Relaxed structures: amorphous Y90Al10 oxide

A learned potential made each cell by melting and quenching, and DFT then relaxed it at 0 K.

A cell of the glass, with its volume free (Al4O60Y36), relaxed in r2SCAN+rVV10:
100
Lattice="11.3222 0 0 0 11.3222 0 0 0 11.3222" pbc="T T T"
O 0.119 1.327 0.217
Y 2.461 0.955 0.436
O 2.33 5.929 0.434
O 11.127 4.518 0.583
O 10.22 7.381 0.614
Al 2.762 7.687 0.586
O 7.597 5.749 0.849
O 6.293 2.738 0.943
O 2.966 3.082 0.945
Y 6.903 0.66 1.4
O 9.021 1.15 1.351
Y 0.007 9.17 1.417
O 4.236 8.315 1.504
Y 5.637 6.46 1.614
O 6.871 9.718 1.591
O 4.225 0.512 1.776
Y 1.499 4.421 1.963
Y 9.456 5.761 1.959
O 1.385 10.961 1.985
O 1.781 8.128 2.204
Y 4.683 2.656 2.323
Y 10.914 1.105 2.593
O 4.528 4.966 2.666
Y 3.246 10.042 2.795
O 10.01 10.267 2.924
O 1.113 2.589 3.123
O 0.299 5.692 3.317
O 8.799 7.286 3.288
Y 7.639 9.069 3.478
O 6.46 1.381 3.573
O 6.097 7.341 3.721
O 8.798 4.579 3.869
Y 1.586 7.269 4.318
Al 4.529 4.813 4.412
O 9.715 1.531 4.463
O 4.082 3.103 4.455
Y 7.857 2.754 4.641
O 3.104 8.819 4.603
O 3.431 0.15 4.745
Y 2.266 2.047 4.931
Y 7.66 6.318 4.955
Y 10.229 10.48 5.04
Y 10.667 4.881 5.082
O 3.399 5.912 5.217
O 6.179 9.793 5.156
O 6.076 4.767 5.288
O 0.412 8.891 5.272
Y 5.481 0.495 5.421
Y 4.802 7.88 5.538
O 0.758 0.421 5.565
O 8.832 8.93 5.613
O 0.79 3.498 5.931
O 0.715 6.311 6.229
Y 2.177 10.102 6.165
O 6.597 2.194 6.327
O 9.361 6.155 6.295
Y 10.711 1.919 6.495
O 9.074 3.326 6.781
O 6.486 7.405 6.872
O 9.368 0.216 7.044
Y 10.58 7.869 6.998
O 3.121 2.724 7.086
Y 2.081 4.886 7.156
Y 7.366 9.394 7.194
Y 5.385 3.803 7.305
O 3.76 8.48 7.455
O 6.273 11.272 7.68
O 2.999 0.025 7.914
O 0.763 9.41 7.959
Y 7.814 1.571 8.14
Y 8.814 5.136 8.143
Al 2.317 1.63 8.245
O 3.91 5.173 8.319
O 0.552 1.575 8.417
O 9.206 9.153 8.423
O 6.745 5.144 8.546
Y 10.591 10.791 8.75
Y 5.292 6.876 8.897
O 6.034 2.597 9.075
O 10.068 6.733 9.099
Y 2.633 9.252 9.195
Y 4.89 0.712 9.281
O 1.171 4.602 9.263
O 9.413 1.158 9.708
O 3.029 2.086 9.796
O 9.015 3.814 9.819
O 6.738 8.303 9.866
Y 10.988 3.025 10.137
O 3.89 7.866 10.35
Y 3.314 4.352 10.397
Y 8.854 8.237 10.365
Y 0.347 6.327 10.592
O 3.572 10.682 10.587
O 6.367 0.049 10.678
Y 6.941 4.111 10.728
O 5.148 5.397 10.917
O 1.362 8.366 10.902
O 10.096 10.147 10.975
Y 5.424 9.462 11.246
Al 9.818 0.545 11.279

A cell of the glass, with its volume free (Al4O60Y36), relaxed in r2SCAN+rVV10:
100
Lattice="11.3363 0 0 0 11.3363 0 0 0 11.3363" pbc="T T T"
O 6.783 4.602 0.14
O 11.281 9.353 0.07
Y 4.468 9.939 0.087
O 10.095 4.067 0.32
Y 5.278 6.216 0.448
O 3.09 6.269 0.444
Y 1.229 11.189 0.519
O 8.862 1.492 0.736
O 0.715 1.96 0.746
Y 7.499 8.781 0.861
O 9.108 7.255 1.117
O 2.526 9.335 1.145
Y 3.155 2.327 1.323
O 0.489 6.739 1.276
Y 7.181 2.886 1.553
O 5.189 2.133 1.923
Y 0.01 3.616 2.003
O 5.677 9.912 1.992
O 6.505 7.157 2.068
Y 10.775 8.539 2.192
Y 9.45 0.394 2.545
Y 2.224 6.27 2.492
O 8.801 9.666 2.474
O 2.267 3.903 2.738
O 0.323 10.67 2.756
O 2.805 0.614 2.907
Y 8.339 6.198 2.959
Y 5.182 0.387 3.209
O 7.54 1.299 3.348
O 7.615 4.168 3.295
O 3.696 7.55 3.34
Y 2.465 9.587 3.251
O 10.721 2.089 3.429
O 10.329 4.853 3.497
Y 5.653 8.376 3.792
O 9.857 7.602 3.945
O 1.156 7.933 3.934
Y 1.074 1.035 4.313
Al 2.806 4.031 4.493
O 4.165 10.054 4.468
Y 9.158 3.268 4.663
O 7.402 7.287 4.686
O 1.897 5.498 4.758
O 9.251 11.305 4.843
Y 11.141 6.247 4.925
Al 7.422 0.616 4.986
Y 8.734 9.137 4.954
O 6.813 10.23 4.972
O 4.451 4.341 5.059
O 5.61 1.102 5.311
O 2.367 2.567 5.394
Y 2.997 7.285 5.643
Y 6.429 5.603 5.833
O 5.033 7.298 5.847
O 8.807 4.935 6.006
O 8.095 1.755 6.23
O 0.825 0.18 6.425
O 10.752 2.672 6.397
Y 4.543 2.643 6.481
Y 4.986 10.513 6.461
Y 9.984 0.509 6.807
O 3.34 9.088 6.94
O 11.242 6.261 7.073
O 9.334 9.49 7.17
O 6.285 3.834 7.296
Y 1.39 2.187 7.525
O 3.502 0.593 7.713
Al 7.372 2.487 7.651
Y 10.069 4.482 7.776
O 2.675 6.558 7.85
O 6.635 6.57 7.828
O 6.254 9.444 8.017
O 6.156 1.343 8.186
O 3.234 3.215 8.182
Al 0.986 6.919 8.238
Y 2.099 10.276 8.175
Y 8.115 7.991 8.281
Y 4.71 7.723 8.468
O 0.645 8.587 8.687
O 8.463 3.226 8.823
O 9.287 0.523 8.942
O 0.236 3.322 8.982
O 8.975 6.09 9.214
Y 6.958 4.934 9.29
Y 7.229 11.017 9.254
Y 10.426 9.939 9.488
O 0.637 0.199 9.575
Y 4.334 1.574 9.647
Y 2.866 4.842 9.627
O 4.845 5.759 9.615
O 3.244 9.062 9.745
O 0.841 6.139 9.819
O 8.413 9.254 10.105
Y 10.258 2.175 10.395
O 5.789 0.146 10.657
O 5.776 8.147 10.802
O 3.748 3.306 10.868
Y 1.731 7.92 10.948
Y 10.232 6.061 11.045
O 3.188 0.516 11.211
